Crystal record: RbLi2F3 (Immm)

RbLi2F3 was built from RbNa2F3 (Immm; itself a constructed crystal) by replacing Na by Li.

The geometry is from PBEsol (our DFT code, 420 eV cutoff) under symmetry constraints. Single-point runs followed with the hybrid HSE06 (our DFT code) and r2SCAN (Quantum ESPRESSO). Values from the machine-learned potential PET-MAD-S 1.6 follow a separate relaxation.

Computing times, on virtual CPUs of a shared AMD EPYC server
Method | k-points | One run
PBEsol (our DFT code) | 11×11×11 | 33 s on 1 CPU
r2SCAN (Quantum ESPRESSO) | 11×11×11 | not given
r2SCAN-L (VASP) | 11×11×11 | not given
HSE06 (our DFT code) | 6×6×6 | 28 s on 2 CPUs
HISS (our DFT code) | 6×6×6 | 30 s on 2 CPUs
RPA@r2SCAN (VASP) | n/a | not given
HSE06+BSE (VASP) | 5×5×5 | not given
PET-MAD-S 1.6 | n/a | under 1 s on 1 CPU
One run is the wall time to compute the 6-atom cell from scratch, at fixed geometry with those k-points, plus any analysis of its bands, orbitals and charges, which differs between methods. The time of a method with +BSE in its name includes its semilocal bands and screening, but not the run whose gap it borrows. The RPA's time for a cell covers about twenty starts of its program, on the primitive cell and several k-meshes, which count as one run.

The cell's proportions changed by 26% as it relaxed. The relaxed crystal lies within 0.1 Å of the higher symmetry I4/mmm. In a test of crystals so near a higher symmetry, about one in twenty had stopped over 1 meV per atom short of its minimum.

data_RbLi2F3
_symmetry_space_group_name_H-M 'Immm'
_symmetry_Int_Tables_number 71
_cell_length_a 3.84
_cell_length_b 3.862
_cell_length_c 9.833
_cell_angle_alpha 90
_cell_angle_beta 90
_cell_angle_gamma 90
loop_
_atom_site_label
_atom_site_fract_x
_atom_site_fract_y
_atom_site_fract_z
F1 0 0 0.5
F2 0.5 0 0.2491
Li1 0 0 0.3079
Rb1 0 0 0

Property | Method and value
Band gap (eV) | PBEsol gives 7.10, HSE06 gives 9.44, r2SCAN gives 8.16
Formation energy (eV/atom) | PBEsol gives −2.844, PET-MAD-S 1.6 gives −3.083
Volume per atom (Å³) | PBEsol gives 12.15, PET-MAD-S 1.6 gives 12.14
Bulk modulus (GPa) | PBEsol gives 49, PET-MAD-S 1.6 gives 51
Harmonic-mean electron mass (m_e) | PBEsol gives 0.562
Shear modulus (GPa) | PBEsol gives 17, PET-MAD-S 1.6 gives 21
Debye temperature from elasticity (K) | PBEsol gives 321, PET-MAD-S 1.6 gives 356

In PBEsol the gap is indirect; the valence edge is mainly F p; the conduction edge is mainly Rb s, Li s and F s. Excitons were added by the Bethe-Salpeter equation (HSE06+BSE, in VASP), on PBEsol bands moved rigidly to the gap of HSE06. In tests, such excitons' binding energies lay up to 35% above those of published calculations. The ions are held still. In a polar crystal their screening weakens the real binding, at times severalfold if it is well under 1 eV. The equation's k-mesh and limited bands can put its refractive index 5% off, or 10% near the absorption edge. HSE06's gap is often 1 to 3 eV too narrow in a wide-gap crystal, and about 1 eV in a thin film, which puts the excitons too low by as much, and an index up to 15% too high. In HSE06+BSE, the lowest direct exciton's binding energy is 1.69 eV, the lowest bright exciton's energy is 7.93 eV and the mean refractive index at 589 nm is 1.53. The binding energy counts from the smallest direct gap, and that exciton is bright. The cohesive energies that follow leave out zero-point motion and spin-orbit coupling. Auxiliary-field quantum Monte Carlo (AFQMC, in our DFT code with VASP) gives a cohesive energy of 4.22 ± 0.05 eV/atom at the PBEsol geometry, while PBEsol gives 4.22, r2SCAN gives 4.13, Hartree-Fock gives 3.04 and the RPA on Hartree-Fock's orbitals gives 3.97.

At 0 K, PBEsol finds no imaginary vibration at the zone centre. The RPA's numerical error is about 5 meV per atom in a crystal with a clear gap and 15 in one without, or at times three times that, so it doesn't resolve smaller differences. In RPA@r2SCAN (VASP), at the PBEsol geometry and so with some strain energy, this crystal's formation energy from the elements is −3.051 eV/atom.